Relaxed structures from a DFT study of these cases:
- HfCl4 adsorbed on a full inhibitor layer of butyltrihydroxysilane (bound by Si(nBu)(OH)3 + H* → SiC4H11O2* + H2O; 2.8 per nm²) on amorphous SiO2 with 4.1 OH per nm²
- the reaction [C4H10O2Si]H* + HfCl4 → [C4H10O2Si]HfCl3* + HCl at a full inhibitor layer of butyltrihydroxysilane (bound by Si(nBu)(OH)3 + H* → SiC4H11O2* + H2O; 2.8 per nm²) on amorphous SiO2 with 4.1 OH per nm²
- the reaction O-H* + HfCl4 → O-HfCl3* + HCl at a full inhibitor layer of butyltrihydroxysilane (bound by Si(nBu)(OH)3 + H* → SiC4H11O2* + H2O; 2.8 per nm²) on amorphous SiO2 with 4.1 OH per nm²
- HfCl4 adsorbed on a full inhibitor layer of butyltrihydroxysilane (bound by Si(nBu)(OH)3 + H* → SiC4H11O2* + H2O; 2.8 per nm²), less one molecule per cell, on amorphous SiO2 with 4.1 OH per nm²
- the reaction O-H* + HfCl4 → O-HfCl3* + HCl at a full inhibitor layer of butyltrihydroxysilane (bound by Si(nBu)(OH)3 + H* → SiC4H11O2* + H2O; 2.8 per nm²), less one molecule per cell, on amorphous SiO2 with 4.1 OH per nm²
- the reaction [C4H10O2Si]H* + HfCl4 → [C4H10O2Si]HfCl3* + HCl at a full inhibitor layer of butyltrihydroxysilane (bound by Si(nBu)(OH)3 + H* → SiC4H11O2* + H2O; 2.8 per nm²), less one molecule per cell, on amorphous SiO2 with 4.1 OH per nm²

They can include metastable forms and reference structures, such as a clean host or a free molecule. Learned potentials proposed many of the starting structures, and made any amorphous part.

A slab (C12H42O66Si32), relaxed in r2SCAN+rVV10 with the first 34 atoms held:
152
Lattice="12.0481 0 0 -0.1842 12.0409 0 0 0 30" pbc="T T F"
H 6.495 8.504 6
H 1.397 2.37 6.221
H 5.891 4.253 6.189
H 11.44 11.547 6.235
O 0.269 11.591 6.618
O 0.771 2.226 6.933
O 8.161 3.645 7.092
H 10.633 4.226 7.212
Si 6.606 3.958 7.436
Si 6.571 8.685 7.449
Si 0.771 0.764 7.654
O 7.192 10.182 7.744
H 2.94 4.14 7.884
Si 9.444 3.98 8.027
O 5.941 2.668 8.148
O 7.549 7.546 8.092
O 5.076 8.57 8.086
O 2.237 0.405 8.21
O 6.488 5.182 8.481
O 9.145 0.083 8.704
O 11.695 0.874 8.784
O 9.067 5.368 8.81
O 3.884 10.753 8.875
O 9.703 2.679 8.951
Si 7.654 6.183 8.968
Si 7.948 10.878 9.001
Si 3.326 0.06 9.346
Si 10.2 1.178 9.301
Si 4.285 9.267 9.312
O 8.806 9.659 9.647
O 2.968 8.441 9.835
O 6.863 11.426 10.101
O 5.329 9.28 10.562
O 2.308 11.819 10.685
Si 3.02 4.306 9.327
O 3.048 5.902 9.446
O 4.475 1.16 9.658
Si 5.362 2.513 9.666
O 4.378 3.74 9.992
O 1.794 3.638 10.149
O 7.33 6.452 10.525
Si 2.862 7.019 10.566
O 6.533 2.624 10.801
O 10.316 1.085 10.902
O 1.41 6.777 11.249
Si 9.201 9.494 11.218
O 11.719 3.262 11.518
O 10.668 10.059 11.506
O 4.137 7.028 11.583
Si 1.29 3.317 11.657
O 9.031 7.981 11.723
Si 7.085 11.482 11.707
O 9.027 3.171 11.848
Si 10.453 2.346 11.906
Si 4.989 8.39 11.919
Si 7.57 2.426 12.03
Si 7.698 7.084 11.961
Si 2.007 0.295 12.138
O 7.928 0.857 12.071
O 8.163 10.36 12.107
O 1.971 1.929 12.169
O 0.317 11.837 12.377
O 6.436 7.966 12.506
O 1.648 4.579 12.651
Si 1.127 6.132 12.713
O 5.83 11.293 12.704
Si 11.407 10.631 12.827
O 3.994 9.227 12.876
O 8.088 5.97 13.043
O 11.653 6.2 13.276
O 2.745 11.597 13.251
O 10.721 1.853 13.402
O 0.208 9.365 13.363
O 7.06 2.775 13.529
O 1.916 7.174 13.702
H 9.287 3.797 13.799
H 4.261 5.921 13.863
O 10.348 11.279 13.898
Si 3.356 10.261 13.951
O 5.151 5.673 14.127
Si 1.115 8.462 14.361
H 7.954 10.298 14.386
Si 5.927 11.271 14.359
Si 10.304 0.75 14.51
Si 8.524 5.719 14.58
O 9.16 4.212 14.661
O 8.752 1.065 14.846
O 6.189 0.738 14.889
Si 7.333 1.867 14.878
Si 11.334 6.424 14.89
O 2.262 9.478 14.87
O 7.123 10.315 14.871
O 4.54 10.699 14.939
H 1.137 3.294 14.955
O 9.747 6.688 15.054
O 1.363 2.385 15.186
O 0.078 7.772 15.398
O 11.953 5.098 15.557
O 7.293 5.899 15.578
Si 5.654 6.022 15.642
H 5.759 8.418 15.7
O 11.219 0.942 15.803
H 4.122 7.875 16.003
O 7.131 2.724 16.217
C 5.171 7.683 16.261
Si 0.492 1.736 16.405
H 9.481 3.676 16.368
H 5.15 3.99 16.42
H 11.88 4.699 16.438
H 1.579 11.73 16.572
O 5.112 4.906 16.721
H 7.644 11.882 17.144
C 1.499 0.473 17.294
O 9.406 3.4 17.299
H 8.236 9.442 17.3
H 9.468 0.377 17.428
O -0.04 2.95 17.365
H 1.813 9.635 17.366
H 9.919 9.94 17.433
H 2.446 0.917 17.617
H 11.047 2.976 17.56
Si 7.878 2.91 17.688
H 5.882 9.986 17.729
C 5.373 7.899 17.766
H 4.162 9.677 17.791
C 8.531 0.126 17.935
C 9.014 9.731 18.012
H 6.389 4.541 18.063
H 6.392 7.614 18.055
H 0.304 9.139 18.131
C 5.125 9.343 18.193
H 11.632 11.562 18.192
H 4.702 7.235 18.322
C 1.323 9.48 18.329
O 7.058 4.016 18.531
C 0.577 11.913 18.5
C 7.997 1.354 18.68
H 9.222 8.871 18.652
H 1.853 8.671 18.836
C 8.589 10.951 18.822
H 7.011 1.141 19.108
H 0.591 0.665 19.235
C 1.317 10.752 19.168
H 7.679 10.726 19.387
H 2.345 11.06 19.387
H 8.643 1.581 19.539
H 9.358 11.196 19.565
C 5.142 9.512 19.705
H 5.04 10.559 19.997
H 6.074 9.135 20.134
H 0.846 10.541 20.133
H 4.322 8.956 20.167

A slab (C12Cl4H42HfO66Si32), relaxed in r2SCAN+rVV10 with the first 34 atoms held:
157
Lattice="12.0481 0 0 -0.1842 12.0409 0 0 0 27.5" pbc="T T F"
H 6.495 8.504 6
H 1.397 2.37 6.221
H 5.891 4.253 6.189
H 11.44 11.547 6.235
O 0.269 11.591 6.618
O 0.771 2.226 6.933
O 8.161 3.645 7.092
H 10.633 4.226 7.212
Si 6.606 3.958 7.436
Si 6.571 8.685 7.449
Si 0.771 0.764 7.654
O 7.192 10.182 7.743
H 2.94 4.14 7.884
Si 9.444 3.98 8.027
O 5.941 2.668 8.148
O 7.549 7.546 8.092
O 5.076 8.57 8.086
O 2.237 0.405 8.21
O 6.488 5.182 8.481
O 9.145 0.083 8.704
O 11.695 0.874 8.784
O 9.067 5.368 8.81
O 3.884 10.753 8.875
O 9.703 2.679 8.951
Si 7.654 6.183 8.968
Si 7.948 10.878 9
Si 3.326 0.06 9.347
Si 10.2 1.178 9.301
Si 4.285 9.267 9.312
O 8.806 9.659 9.647
O 2.968 8.441 9.835
O 6.863 11.426 10.101
O 5.329 9.28 10.562
O 2.308 11.819 10.685
Si 3.01 4.308 9.331
O 3.012 5.902 9.47
O 4.477 1.162 9.661
Si 5.363 2.518 9.67
O 4.376 3.745 9.988
O 1.789 3.632 10.156
O 7.321 6.46 10.522
Si 2.854 7.027 10.588
O 6.534 2.638 10.812
O 10.326 1.088 10.902
Si 9.209 9.484 11.21
O 1.42 6.798 11.318
O 10.697 10.015 11.453
O 11.738 3.255 11.564
O 4.144 7.033 11.584
Si 1.311 3.321 11.676
O 9.022 7.978 11.732
Si 7.097 11.487 11.702
Si 10.47 2.333 11.926
O 9.05 3.17 11.861
Si 4.981 8.397 11.923
Si 7.588 2.431 12.03
Si 7.679 7.093 11.959
Si 2.015 0.303 12.137
O 7.941 0.862 12.054
O 8.184 10.369 12.103
O 2.008 1.936 12.173
O 0.318 11.849 12.34
O 6.429 7.983 12.513
O 1.69 4.575 12.666
O 5.842 11.307 12.699
Si 1.165 6.121 12.778
Si 11.454 10.597 12.757
O 3.987 9.239 12.878
O 8.022 5.969 13.046
O 2.758 11.614 13.248
O 0.326 9.367 13.255
O 10.729 1.799 13.414
O 11.704 6.138 13.383
O 7.113 2.775 13.545
H 9.231 3.865 13.805
O 1.945 7.167 13.776
O 10.36 11.192 13.822
Si 3.367 10.283 13.955
H 7.924 10.251 14.253
Si 1.149 8.496 14.357
Si 5.942 11.293 14.354
Si 10.294 0.642 14.457
Si 8.506 5.8 14.582
H 4.003 6.295 14.564
O 9.212 4.318 14.658
O 4.872 5.891 14.657
O 8.756 0.977 14.804
O 7.17 10.37 14.842
O 6.183 0.761 14.899
Si 7.373 1.841 14.881
Si 11.3 6.532 14.945
O 2.281 9.514 14.893
O 4.556 10.722 14.934
O 1.431 1.688 15.015
O 9.711 6.818 14.977
H 2.333 1.995 15.152
O 0.02 7.919 15.355
O 7.313 5.981 15.612
O 11.198 0.743 15.778
O 11.79 5.36 15.941
Si 5.742 6.275 15.988
H 6.217 8.649 16.037
H 4.506 8.331 16.122
O 7.303 2.684 16.235
H 9.655 3.701 16.208
Si 0.554 1.337 16.344
C 5.474 8.015 16.53
H 1.365 11.292 16.919
O 0.072 2.765 17.101
O 9.689 3.266 17.09
H 11.092 2.869 17.176
Cl 2.955 3.344 17.236
O 5.487 5.211 17.217
Cl 2.371 6.628 17.175
H 7.639 11.884 17.193
H 9.522 0.209 17.344
Hf 0.951 4.732 17.335
H 4.625 4.776 17.283
H 8.19 9.427 17.272
H 9.898 9.816 17.43
C 1.328 0.15 17.508
Si 8.161 2.869 17.625
H 2.296 0.536 17.844
H 4.166 9.98 17.845
C 8.608 0.066 17.925
H 5.862 10.397 17.934
H 6.711 4.539 18.016
C 5.47 8.284 18.039
C 8.975 9.654 17.997
H 1.758 9.473 18.109
O 7.505 4.11 18.434
C 5.102 9.73 18.359
H 11.34 11.47 18.36
H 4.755 7.617 18.531
H 6.448 8.048 18.472
H 9.117 8.773 18.624
H 0.111 9.041 18.568
C 8.267 1.358 18.674
C 0.262 11.835 18.713
C 8.613 10.886 18.817
C 1.062 9.423 18.949
H 7.314 1.253 19.207
H 0.246 0.701 19.295
Cl 0.015 5.055 19.417
H 8.151 5.388 19.41
H 7.699 10.703 19.389
H 9.016 1.546 19.454
H 1.458 8.682 19.646
C 0.883 10.776 19.625
H 9.396 11.094 19.556
C 4.953 9.977 19.853
H 1.85 11.139 19.989
Cl 8.539 6.43 20.11
H 4.751 11.028 20.073
H 4.129 9.386 20.26
H 5.857 9.688 20.394
H 0.245 10.66 20.506

A slab (C12Cl3H41HfO66Si32), relaxed in r2SCAN+rVV10 with the first 34 atoms held:
155
Lattice="12.0481 0 0 -0.1842 12.0409 0 0 0 27.5" pbc="T T F"
H 6.495 8.504 6
H 1.397 2.37 6.221
H 5.891 4.253 6.189
H 11.44 11.547 6.235
O 0.269 11.591 6.618
O 0.771 2.226 6.933
O 8.161 3.645 7.092
H 10.633 4.226 7.212
Si 6.606 3.958 7.436
Si 6.571 8.685 7.449
Si 0.771 0.764 7.654
O 7.192 10.182 7.743
H 2.94 4.14 7.884
Si 9.444 3.98 8.027
O 5.941 2.668 8.148
O 7.549 7.546 8.092
O 5.076 8.57 8.086
O 2.237 0.405 8.21
O 6.488 5.182 8.481
O 9.145 0.083 8.704
O 11.695 0.874 8.784
O 9.067 5.368 8.81
O 3.884 10.753 8.875
O 9.703 2.679 8.951
Si 7.654 6.183 8.968
Si 7.948 10.878 9
Si 3.326 0.06 9.347
Si 10.2 1.178 9.301
Si 4.285 9.267 9.312
O 8.806 9.659 9.647
O 2.968 8.441 9.835
O 6.863 11.426 10.101
O 5.329 9.28 10.562
O 2.308 11.819 10.685
Si 3.011 4.307 9.331
O 3.015 5.902 9.468
O 4.477 1.162 9.661
Si 5.363 2.517 9.67
O 4.376 3.744 9.989
O 1.788 3.634 10.156
O 7.321 6.46 10.522
Si 2.856 7.027 10.587
O 6.534 2.636 10.814
O 10.325 1.087 10.902
Si 9.208 9.483 11.21
O 1.421 6.797 11.315
O 10.696 10.014 11.453
O 11.737 3.254 11.564
O 4.144 7.033 11.584
Si 1.309 3.321 11.676
O 9.021 7.977 11.734
Si 7.097 11.487 11.702
Si 10.47 2.332 11.927
O 9.049 3.169 11.862
Si 4.98 8.398 11.922
Si 7.587 2.429 12.033
Si 7.678 7.092 11.96
Si 2.013 0.304 12.136
O 7.942 0.861 12.055
O 8.182 10.367 12.103
O 2.007 1.936 12.171
O 0.316 11.849 12.339
O 6.426 7.982 12.515
O 1.688 4.575 12.666
O 5.841 11.308 12.699
Si 1.165 6.122 12.775
Si 11.453 10.597 12.756
O 3.986 9.239 12.877
O 8.02 5.97 13.049
O 2.756 11.614 13.247
O 0.328 9.368 13.253
O 10.73 1.797 13.414
O 11.702 6.142 13.375
O 7.112 2.773 13.547
H 9.22 3.864 13.789
O 1.943 7.165 13.775
O 10.359 11.19 13.821
Si 3.366 10.283 13.953
H 7.915 10.239 14.241
Si 1.15 8.496 14.354
Si 5.942 11.294 14.354
Si 10.294 0.641 14.457
O 9.218 4.314 14.644
Si 8.508 5.794 14.584
H 4.009 6.237 14.587
O 4.874 5.828 14.69
O 8.757 0.976 14.807
O 7.171 10.369 14.839
O 6.185 0.759 14.901
Si 7.374 1.843 14.888
Si 11.301 6.531 14.937
O 2.28 9.514 14.893
O 4.555 10.723 14.932
O 1.439 1.683 15.012
O 9.712 6.813 14.98
H 2.337 1.999 15.148
O 0.02 7.919 15.351
O 7.32 5.973 15.62
O 11.206 0.737 15.774
O 11.801 5.358 15.929
Si 5.749 6.253 16.006
H 6.209 8.637 15.992
H 4.501 8.305 16.067
O 7.299 2.685 16.24
H 9.652 3.658 16.178
Si 0.558 1.34 16.34
C 5.466 8.01 16.494
H 1.367 11.295 16.93
O 0.076 2.766 17.094
O 9.701 3.218 17.055
H 11.082 2.869 17.158
Cl 2.968 3.36 17.211
Cl 2.354 6.641 17.207
H 7.669 11.842 17.171
H 9.551 0.157 17.346
Hf 0.95 4.729 17.328
H 4.67 4.758 17.321
O 5.507 5.239 17.272
H 8.201 9.372 17.277
C 1.329 0.158 17.512
H 9.908 9.751 17.461
Si 8.171 2.851 17.632
H 4.132 10.004 17.73
H 2.297 0.545 17.848
H 5.822 10.435 17.846
C 8.628 0.023 17.914
C 5.438 8.322 17.994
C 8.975 9.601 18.014
H 6.811 4.557 18.114
H 1.777 9.493 18.149
C 5.058 9.773 18.27
H 6.412 8.105 18.447
H 11.338 11.486 18.361
O 7.571 4.064 18.491
H 4.721 7.663 18.493
H 0.121 9.066 18.575
C 8.285 1.317 18.655
H 9.104 8.726 18.653
C 0.259 11.853 18.716
C 8.609 10.845 18.815
C 1.065 9.447 18.976
H 7.332 1.211 19.186
H 0.238 0.724 19.288
H 9.03 1.512 19.439
Cl -0.013 5.053 19.406
H 7.682 10.675 19.373
C 0.873 10.803 19.642
H 9.381 11.052 19.566
H 1.444 8.707 19.682
C 4.871 10.06 19.753
H 4.647 11.113 19.937
H 1.835 11.173 20.014
H 4.048 9.467 20.159
H 5.768 9.806 20.324
H 0.226 10.69 20.517

A slab (C12Cl4H42HfO66Si32), relaxed in r2SCAN+rVV10 with the first 34 atoms held:
157
Lattice="12.0481 0 0 -0.1842 12.0409 0 0 0 27.5" pbc="T T F"
H 6.495 8.504 6
H 1.397 2.37 6.221
H 5.891 4.253 6.189
H 11.44 11.547 6.235
O 0.269 11.591 6.618
O 0.771 2.226 6.933
O 8.161 3.645 7.092
H 10.633 4.226 7.212
Si 6.606 3.958 7.436
Si 6.571 8.685 7.449
Si 0.771 0.764 7.654
O 7.192 10.182 7.743
H 2.94 4.14 7.884
Si 9.444 3.98 8.027
O 5.941 2.668 8.148
O 7.549 7.546 8.092
O 5.076 8.57 8.086
O 2.237 0.405 8.21
O 6.488 5.182 8.481
O 9.145 0.083 8.704
O 11.695 0.874 8.784
O 9.067 5.368 8.81
O 3.884 10.753 8.875
O 9.703 2.679 8.951
Si 7.654 6.183 8.968
Si 7.948 10.878 9
Si 3.326 0.06 9.347
Si 10.2 1.178 9.301
Si 4.285 9.267 9.312
O 8.806 9.659 9.647
O 2.968 8.441 9.835
O 6.863 11.426 10.101
O 5.329 9.28 10.562
O 2.308 11.819 10.685
Si 3.025 4.298 9.327
O 3.029 5.894 9.449
O 4.47 1.165 9.662
Si 5.369 2.513 9.675
O 4.393 3.75 9.989
O 1.819 3.593 10.153
O 7.29 6.462 10.509
Si 2.859 7.016 10.567
O 6.507 2.612 10.849
O 10.315 1.097 10.902
Si 9.195 9.467 11.212
O 1.414 6.758 11.262
O 11.706 3.291 11.488
O 10.678 9.994 11.486
O 4.137 7.026 11.576
Si 1.273 3.311 11.651
O 8.997 7.958 11.726
Si 7.093 11.476 11.708
O 9.006 3.166 11.812
Si 10.437 2.378 11.9
Si 4.969 8.396 11.917
Si 7.656 7.069 11.951
Si 1.996 0.276 12.136
O 7.914 0.851 12.114
Si 7.576 2.427 12.063
O 8.177 10.355 12.102
O 1.916 1.916 12.229
O 0.323 11.778 12.356
O 6.403 7.955 12.52
O 1.669 4.552 12.655
Si 1.163 6.113 12.733
O 5.842 11.249 12.703
Si 11.405 10.579 12.804
O 3.964 9.24 12.86
O 7.987 5.91 13.005
O 11.7 6.13 13.321
O 2.75 11.617 13.261
O 10.784 1.845 13.366
O 0.196 9.32 13.365
O 7.08 2.764 13.59
O 1.933 7.181 13.701
O 10.341 11.248 13.848
Si 3.354 10.269 13.956
H 5.789 4.184 14.266
H 7.918 10.097 14.317
Si 1.125 8.449 14.368
Si 5.97 11.208 14.355
Si 10.407 0.727 14.464
Si 8.425 5.908 14.572
O 5.167 4.759 14.73
H 1.538 3.033 14.832
O 9.677 6.919 14.823
O 6.323 0.666 14.89
O 8.888 1.088 14.89
Si 7.443 1.825 14.915
O 8.876 4.395 14.93
Si 11.233 6.488 14.867
O 2.25 9.496 14.872
O 7.129 10.209 14.857
O 4.552 10.701 14.933
H 3.992 7.303 14.986
H 9.697 4.342 15.449
O 7.159 6.43 15.422
O 0.1 7.739 15.408
O 0.894 3.063 15.546
H 2.727 0.703 15.676
O 11.471 0.83 15.653
H -0.01 4.49 15.707
O 11.342 5.181 15.806
Si 5.678 5.874 15.802
H 2.118 5.594 15.955
C 4.435 7.21 15.985
H 4.976 8.142 16.177
O 7.243 2.578 16.331
Si 0.603 1.674 16.424
C 2.159 0.705 16.615
H 8.513 11.495 16.748
H 9.666 9.235 16.79
H 1.72 11.701 16.82
H 4.953 0.679 17.005
H 6.061 4.066 17.033
C 2.56 5.706 16.953
C 3.327 7.02 17.033
H 2.617 7.851 16.951
H 3.255 4.862 17.057
O 5.92 5.008 17.248
H 3.585 10.567 17.499
H 10.031 0.169 17.634
H 3.209 2.346 17.557
O 9.594 2.915 17.562
H 11.009 10.03 17.618
C 3.027 1.281 17.748
H 9.705 3.866 17.746
Si 8.043 2.391 17.788
C 10.054 9.519 17.773
C 8.87 11.731 17.754
C 4.369 0.575 17.925
O 0.071 2.12 17.876
H 11.17 2.35 17.921
H 0.727 6.393 17.88
H 0.983 4.652 18.03
C 1.484 5.621 18.028
H 3.765 7.109 18.03
H 10.25 8.6 18.325
C 4.065 11.142 18.293
H 7.067 0.253 18.43
C 8.081 0.664 18.43
Cl 9.218 5.912 18.401
C 9.068 10.421 18.504
H 5.046 10.691 18.463
H 8.107 9.909 18.619
H 4.925 1.102 18.709
H 2.463 1.237 18.684
O 7.294 3.421 18.781
Cl 6.196 7.563 18.924
H 1.921 5.775 19.017
Hf 7.051 5.339 19.154
H 3.479 11.011 19.207
H 8.353 0.773 19.489
H 9.432 10.633 19.516
Cl 4.398 4.489 19.941
H 4.853 4.461 21.148
Cl 7.296 5.26 21.501

A slab (C12Cl3H41HfO66Si32), relaxed in r2SCAN+rVV10 with the first 34 atoms held:
155
Lattice="12.0481 0 0 -0.1842 12.0409 0 0 0 27.5" pbc="T T F"
H 6.495 8.504 6
H 1.397 2.37 6.221
H 5.891 4.253 6.189
H 11.44 11.547 6.235
O 0.269 11.591 6.618
O 0.771 2.226 6.933
O 8.161 3.645 7.092
H 10.633 4.226 7.212
Si 6.606 3.958 7.436
Si 6.571 8.685 7.449
Si 0.771 0.764 7.654
O 7.192 10.182 7.743
H 2.94 4.14 7.884
Si 9.444 3.98 8.027
O 5.941 2.668 8.148
O 7.549 7.546 8.092
O 5.076 8.57 8.086
O 2.237 0.405 8.21
O 6.488 5.182 8.481
O 9.145 0.083 8.704
O 11.695 0.874 8.784
O 9.067 5.368 8.81
O 3.884 10.753 8.875
O 9.703 2.679 8.951
Si 7.654 6.183 8.968
Si 7.948 10.878 9
Si 3.326 0.06 9.347
Si 10.2 1.178 9.301
Si 4.285 9.267 9.312
O 8.806 9.659 9.647
O 2.968 8.441 9.835
O 6.863 11.426 10.101
O 5.329 9.28 10.562
O 2.308 11.819 10.685
Si 3.025 4.303 9.328
O 3.022 5.897 9.463
O 4.469 1.167 9.661
Si 5.368 2.514 9.674
O 4.394 3.753 9.987
O 1.819 3.596 10.151
O 7.29 6.464 10.51
Si 2.848 7.022 10.579
O 6.507 2.61 10.846
O 10.322 1.102 10.901
Si 9.19 9.466 11.213
O 1.405 6.766 11.281
O 11.708 3.305 11.48
O 10.674 9.998 11.475
Si 1.274 3.32 11.649
O 4.126 7.037 11.59
O 8.996 7.958 11.732
Si 7.096 11.482 11.708
O 9.011 3.17 11.8
Si 10.444 2.386 11.893
Si 4.968 8.401 11.922
Si 7.657 7.067 11.954
Si 1.995 0.288 12.13
O 7.934 0.852 12.1
Si 7.585 2.426 12.051
O 8.169 10.351 12.104
O 1.919 1.926 12.225
O 0.318 11.794 12.334
O 6.401 7.947 12.525
O 1.672 4.558 12.658
O 5.846 11.281 12.712
Si 1.158 6.116 12.754
Si 11.416 10.584 12.783
O 3.976 9.261 12.864
O 7.985 5.899 13
O 0.23 9.332 13.319
O 2.743 11.633 13.261
O 10.802 1.846 13.353
O 11.706 6.113 13.371
O 7.088 2.752 13.58
O 1.929 7.189 13.716
O 10.362 11.243 13.842
Si 3.356 10.289 13.956
H 5.774 4.074 14.317
H 7.911 10.096 14.326
Si 10.434 0.724 14.449
Si 1.126 8.472 14.36
Si 5.973 11.224 14.364
Si 8.48 5.819 14.544
H 1.511 3.088 14.836
O 9.036 4.314 14.762
O 5.149 4.637 14.793
O 9.666 6.893 14.845
O 6.355 0.673 14.922
O 8.916 1.079 14.88
Si 7.479 1.827 14.909
Si 11.239 6.51 14.911
H 3.991 7.223 14.873
O 2.252 9.515 14.87
O 7.111 10.195 14.852
O 4.548 10.734 14.935
O 0.074 7.806 15.397
H 9.647 4.198 15.507
O 7.223 6.195 15.484
O 11.502 0.836 15.634
O 0.877 3.103 15.558
H 2.737 0.757 15.702
H 0.003 4.552 15.798
Si 5.674 5.81 15.789
O 11.398 5.276 15.929
C 4.484 7.204 15.85
H 2.042 5.77 15.984
H 5.044 8.138 15.95
O 7.316 2.633 16.296
Si 0.603 1.705 16.425
C 2.171 0.763 16.642
H 3.25 4.933 16.92
C 2.596 5.812 16.928
H 2.765 7.954 16.923
H 9.167 9.236 16.903
H 8.234 11.567 16.865
H 1.752 11.757 16.861
H 4.971 0.841 16.998
C 3.432 7.086 16.968
H 5.774 4.114 17.249
O 5.75 5.081 17.338
H 9.938 0.197 17.425
H 10.725 9.909 17.403
O 9.61 3.213 17.487
H 3.69 10.688 17.505
H 3.17 2.443 17.573
C 3.032 1.371 17.764
Si 8.098 2.579 17.76
C 9.765 9.532 17.77
C 8.788 11.851 17.764
C 4.403 0.716 17.925
O 0.029 2.142 17.866
H 11.156 2.463 17.868
H 9.773 4.055 17.945
H 3.933 7.154 17.938
H 1.081 4.779 18.101
C 1.642 5.715 18.11
H 0.923 6.537 18.1
C 4.16 11.279 18.292
Cl 6.64 7.755 18.374
H 9.958 8.633 18.356
H 5.161 10.867 18.443
C 8.209 0.903 18.519
C 9.041 10.594 18.587
H 7.192 0.565 18.749
H 2.481 1.307 18.707
H 4.947 1.262 18.704
O 7.298 3.607 18.714
H 8.088 10.197 18.951
Hf 7.013 5.515 19.094
H 2.196 5.764 19.051
H 3.595 11.126 19.215
Cl 9.345 5.841 19.369
H 8.685 1.077 19.495
H 9.629 10.855 19.474
Cl 5.877 5.42 21.103
